Relaxed crystal structures

CaYMg17 (R3m), relaxed in r2SCAN:
{"group": "R3m", "cell": {"a": 10.276, "c": 15.201}, "sites": [["Ca", "3a", 0, 0, 0.0005], ["Y", "3a", 0, 0, 0.334], ["Mg", "3a", 0, 0, 0.5645], ["Mg", "3a", 0, 0, 0.7635], ["Mg", "9b", 0.1655, 0.8345, 0.1507], ["Mg", "9b", 0.1656, 0.8344, 0.4972], ["Mg", "9b", 0.1719, 0.8281, 0.846], ["Mg", "18c", 0.0315, 0.3633, 0.3314]]}

Ca6Mg23 (Fm-3m), relaxed in r2SCAN:
{"group": "Fm-3m", "cell": {"a": 14.55}, "sites": [["Ca", "24e", 0.2032, 0, 0], ["Mg", "4b", 0.5, 0.5, 0.5], ["Mg", "24d", 0, 0.25, 0.25], ["Mg", "32f", 0.3791, 0.3791, 0.3791], ["Mg", "32f", 0.1723, 0.1723, 0.1723]]}

Ca6Mg23 (Fm-3m), relaxed in BEEF-vdW:
{"group": "Fm-3m", "cell": {"a": 14.625}, "sites": [["Ca", "24e", 0.2039, 0, 0], ["Mg", "4b", 0.5, 0.5, 0.5], ["Mg", "24d", 0, 0.25, 0.25], ["Mg", "32f", 0.3792, 0.3792, 0.3792], ["Mg", "32f", 0.1716, 0.1716, 0.1716]]}

Y6Mg23H (Fm-3m), relaxed in r2SCAN:
{"group": "Fm-3m", "cell": {"a": 14.193}, "sites": [["Y", "24e", 0.1906, 0, 0], ["Mg", "4b", 0.5, 0.5, 0.5], ["Mg", "24d", 0, 0.25, 0.25], ["Mg", "32f", 0.3798, 0.3798, 0.3798], ["Mg", "32f", 0.1688, 0.1688, 0.1688], ["H", "4a", 0, 0, 0]]}

Y6ScMg22 (R3m), relaxed in r2SCAN:
{"group": "R3m", "cell": {"a": 10.09, "c": 24.694}, "sites": [["Y", "9b", 0.1268, 0.8732, 0.0644], ["Y", "9b", 0.8706, 0.1294, 0.9359], ["Sc", "3a", 0, 0, 0.1695], ["Mg", "3a", 0, 0, 0.8307], ["Mg", "3a", 0, 0, 0.5012], ["Mg", "3a", 0, 0, 0.3811], ["Mg", "3a", 0, 0, 0.6199], ["Mg", "9b", 0.8312, 0.1688, 0.1677], ["Mg", "9b", 0.1664, 0.8336, 0.3341], ["Mg", "9b", 0.4933, 0.5067, 0.1273], ["Mg", "9b", 0.5064, 0.4936, 0.8733], ["Mg", "9b", 0.7744, 0.2256, 0.0568], ["Mg", "9b", 0.2257, 0.7743, 0.9445]]}

Ca3Y3ScMg22 (R3m), relaxed in r2SCAN:
{"group": "R3m", "cell": {"a": 10.186, "c": 24.994}, "sites": [["Y", "9b", 0.131, 0.869, 0.066], ["Ca", "9b", 0.867, 0.133, 0.9322], ["Sc", "3a", 0, 0, 0.1658], ["Mg", "3a", 0, 0, 0.8251], ["Mg", "3a", 0, 0, 0.4971], ["Mg", "3a", 0, 0, 0.3779], ["Mg", "3a", 0, 0, 0.617], ["Mg", "9b", 0.8329, 0.1671, 0.1626], ["Mg", "9b", 0.1649, 0.8351, 0.3324], ["Mg", "9b", 0.4941, 0.5059, 0.1236], ["Mg", "9b", 0.505, 0.495, 0.8695], ["Mg", "9b", 0.7729, 0.2271, 0.0541], ["Mg", "9b", 0.2288, 0.7712, 0.9408]]}

Y6Mg22Zr (R3m), relaxed in r2SCAN:
{"group": "R3m", "cell": {"a": 10.093, "c": 24.616}, "sites": [["Y", "9b", 0.125, 0.875, 0.065], ["Y", "9b", 0.8704, 0.1296, 0.9358], ["Zr", "3a", 0, 0, 0.1682], ["Mg", "3a", 0, 0, 0.8313], ["Mg", "3a", 0, 0, 0.502], ["Mg", "3a", 0, 0, 0.3821], ["Mg", "3a", 0, 0, 0.6201], ["Mg", "9b", 0.8317, 0.1683, 0.1676], ["Mg", "9b", 0.1662, 0.8338, 0.3343], ["Mg", "9b", 0.4927, 0.5073, 0.1273], ["Mg", "9b", 0.5053, 0.4947, 0.8723], ["Mg", "9b", 0.774, 0.226, 0.0568], ["Mg", "9b", 0.2268, 0.7732, 0.9439]]}

Y7Mg22 (R3m), relaxed in r2SCAN:
{"group": "R3m", "cell": {"a": 10.135, "c": 24.8}, "sites": [["Y", "9b", 0.1292, 0.8708, 0.0644], ["Y", "9b", 0.8702, 0.1298, 0.9375], ["Y", "3a", 0, 0, 0.1693], ["Mg", "3a", 0, 0, 0.8319], ["Mg", "3a", 0, 0, 0.5018], ["Mg", "3a", 0, 0, 0.3819], ["Mg", "3a", 0, 0, 0.6211], ["Mg", "9b", 0.8276, 0.1724, 0.1708], ["Mg", "9b", 0.1666, 0.8334, 0.3356], ["Mg", "9b", 0.4932, 0.5068, 0.1289], ["Mg", "9b", 0.5089, 0.4911, 0.8755], ["Mg", "9b", 0.7749, 0.2251, 0.0585], ["Mg", "9b", 0.2244, 0.7756, 0.9467]]}

YMg15 (P3m1), relaxed in r2SCAN:
{"group": "P3m1", "cell": {"a": 12.91, "c": 10.392}, "sites": [["Y", "1a", 0, 0, 0.982], ["Y", "3d", 0.0864, 0.9136, 0.2498], ["Mg", "6e", 0.2555, 0, 0.993], ["Mg", "3d", 0.2496, 0.7504, -0.001], ["Mg", "3d", 0.748, 0.252, -0.0089], ["Mg", "3d", 0.5001, 0.4999, -0.0066], ["Mg", "1b", "1/3", "2/3", 0.2465], ["Mg", "3d", 0.5844, 0.4156, 0.2448], ["Mg", "3d", 0.8288, 0.1712, 0.2429], ["Mg", "6e", 0.3409, 0.4211, 0.2458], ["Mg", "1a", 0, 0, 0.5057], ["Mg", "6e", 0.2576, 0.0061, 0.498], ["Mg", "3d", 0.2467, 0.7533, 0.4903], ["Mg", "3d", 0.7482, 0.2518, 0.5001], ["Mg", "3d", 0.5004, 0.4996, 0.4967], ["Mg", "3d", 0.0889, 0.9111, 0.7379], ["Mg", "1b", "1/3", "2/3", 0.7408], ["Mg", "3d", 0.5829, 0.4171, 0.746], ["Mg", "3d", 0.8349, 0.1651, 0.7488], ["Mg", "6e", 0.3354, 0.4203, 0.7444]]}

Y12ScMg45 (R3m), relaxed in r2SCAN:
{"group": "R3m", "cell": {"a": 10.076, "c": 49.323}, "sites": [["Y", "9b", 0.8736, 0.1264, 0.0322], ["Y", "9b", 0.8708, 0.1292, 0.5327], ["Y", "9b", 0.1296, 0.8704, 0.9677], ["Y", "9b", 0.1286, 0.8714, 0.4685], ["Sc", "3a", 0, 0, 0.0849], ["Mg", "3a", 0, 0, 0.585], ["Mg", "3a", 0, 0, 0.9156], ["Mg", "3a", 0, 0, 0.4155], ["Mg", "3a", 0, 0, 0.2504], ["Mg", "3a", 0, 0, 0.7506], ["Mg", "3a", 0, 0, 0.1903], ["Mg", "3a", 0, 0, 0.6904], ["Mg", "3a", 0, 0, 0.3102], ["Mg", "3a", 0, 0, 0.8102], ["Mg", "9b", 0.1689, 0.8311, 0.0839], ["Mg", "9b", 0.1665, 0.8335, 0.5837], ["Mg", "9b", 0.8336, 0.1664, 0.1671], ["Mg", "9b", 0.8333, 0.1667, 0.667], ["Mg", "9b", 0.5065, 0.4935, 0.0636], ["Mg", "9b", 0.5064, 0.4936, 0.5637], ["Mg", "9b", 0.4935, 0.5065, 0.4367], ["Mg", "9b", 0.4937, 0.5063, 0.937], ["Mg", "9b", 0.2257, 0.7743, 0.0284], ["Mg", "9b", 0.2257, 0.7743, 0.5286], ["Mg", "9b", 0.7746, 0.2254, 0.4723], ["Mg", "9b", 0.7739, 0.2261, 0.9722]]}

LuY12Mg45 (R3m), relaxed in r2SCAN:
{"group": "R3m", "cell": {"a": 10.088, "c": 49.374}, "sites": [["Y", "9b", 0.8724, 0.1276, 0.0322], ["Y", "9b", 0.8709, 0.1291, 0.5334], ["Y", "9b", 0.1299, 0.8701, 0.9681], ["Y", "9b", 0.1283, 0.8717, 0.4692], ["Lu", "3a", 0, 0, 0.0848], ["Mg", "3a", 0, 0, 0.5856], ["Mg", "3a", 0, 0, 0.9161], ["Mg", "3a", 0, 0, 0.4159], ["Mg", "3a", 0, 0, 0.251], ["Mg", "3a", 0, 0, 0.7508], ["Mg", "3a", 0, 0, 0.191], ["Mg", "3a", 0, 0, 0.6907], ["Mg", "3a", 0, 0, 0.3108], ["Mg", "3a", 0, 0, 0.8107], ["Mg", "9b", 0.1713, 0.8287, 0.0851], ["Mg", "9b", 0.1665, 0.8335, 0.5842], ["Mg", "9b", 0.8335, 0.1665, 0.1678], ["Mg", "9b", 0.8332, 0.1668, 0.6674], ["Mg", "9b", 0.5066, 0.4934, 0.0642], ["Mg", "9b", 0.5064, 0.4936, 0.5643], ["Mg", "9b", 0.4919, 0.5081, 0.4376], ["Mg", "9b", 0.4937, 0.5063, 0.9375], ["Mg", "9b", 0.2252, 0.7748, 0.0291], ["Mg", "9b", 0.2258, 0.7742, 0.5291], ["Mg", "9b", 0.7753, 0.2247, 0.4732], ["Mg", "9b", 0.7738, 0.2262, 0.9726]]}

Y3Mg50Zr (P3m1), relaxed in r2SCAN:
{"group": "P3m1", "cell": {"a": 9.687, "c": 15.542}, "sites": [["Zr", "1a", 0, 0, 0.995], ["Y", "3d", 0.1116, 0.8884, 0.1654], ["Mg", "1b", "1/3", "2/3", 0.005], ["Mg", "1c", "2/3", "1/3", -0.005], ["Mg", "6e", 0.3327, -0.0003, 0.9953], ["Mg", "3d", 0.4482, 0.5518, 0.1675], ["Mg", "3d", 0.7724, 0.2276, 0.1675], ["Mg", "1a", 0, 0, 0.3414], ["Mg", "1b", "1/3", "2/3", 0.3291], ["Mg", "1c", "2/3", "1/3", 0.3394], ["Mg", "6e", 0.3353, 0.0034, 0.3367], ["Mg", "3d", 0.1119, 0.8881, 0.5023], ["Mg", "3d", 0.4442, 0.5558, 0.5018], ["Mg", "3d", 0.7778, 0.2222, 0.5021], ["Mg", "1a", 0, 0, 0.6661], ["Mg", "1b", "1/3", "2/3", 0.6667], ["Mg", "1c", "2/3", "1/3", 0.6664], ["Mg", "6e", 0.3337, -0.0002, 0.6662], ["Mg", "3d", 0.1111, 0.8889, 0.8301], ["Mg", "3d", 0.4437, 0.5563, 0.8307], ["Mg", "3d", 0.7797, 0.2203, 0.8314]]}

Y12ScMg45 (R-3m), relaxed in r2SCAN:
{"group": "R-3m", "cell": {"a": 10.068, "c": 49.346}, "sites": [["Sc", "3a", 0, 0, 0], ["Y", "18h", 0.8707, 0.1293, 0.7817], ["Y", "18h", 0.8681, 0.1319, 0.2835], ["Mg", "3b", 0, 0, 0.5], ["Mg", "6c", 0, 0, 0.1658], ["Mg", "6c", 0, 0, 0.3354], ["Mg", "6c", 0, 0, 0.0604], ["Mg", "6c", 0, 0, 0.4401], ["Mg", "9d", 0.5, 0, 0.5], ["Mg", "9e", 0.5, 0, 0], ["Mg", "18h", 0.8331, 0.1669, 0.9166], ["Mg", "18h", 0.5065, 0.4935, 0.8135], ["Mg", "18h", 0.5061, 0.4939, 0.3131], ["Mg", "18h", 0.2261, 0.7739, 0.7784], ["Mg", "18h", 0.2265, 0.7735, 0.2782]]}

LiY6Mg22 (R3m), relaxed in r2SCAN:
{"group": "R3m", "cell": {"a": 10.025, "c": 24.67}, "sites": [["Y", "9b", 0.1291, 0.8709, 0.0644], ["Y", "9b", 0.8709, 0.1291, 0.9356], ["Li", "3a", 0, 0, 0.1749], ["Mg", "3a", 0, 0, 0.8313], ["Mg", "3a", 0, 0, 0.5005], ["Mg", "3a", 0, 0, 0.3802], ["Mg", "3a", 0, 0, 0.6203], ["Mg", "9b", 0.8376, 0.1624, 0.1657], ["Mg", "9b", 0.1666, 0.8334, 0.3335], ["Mg", "9b", 0.4936, 0.5064, 0.127], ["Mg", "9b", 0.5058, 0.4942, 0.8735], ["Mg", "9b", 0.7743, 0.2257, 0.0567], ["Mg", "9b", 0.2254, 0.7746, 0.9438]]}

LiY6Mg22 (Fm-3m), relaxed in r2SCAN:
{"group": "Fm-3m", "cell": {"a": 14.179}, "sites": [["Y", "24e", 0.1925, 0, 0], ["Li", "4b", 0.5, 0.5, 0.5], ["Mg", "24d", 0, 0.25, 0.25], ["Mg", "32f", 0.3827, 0.3827, 0.3827], ["Mg", "32f", 0.1698, 0.1698, 0.1698]]}
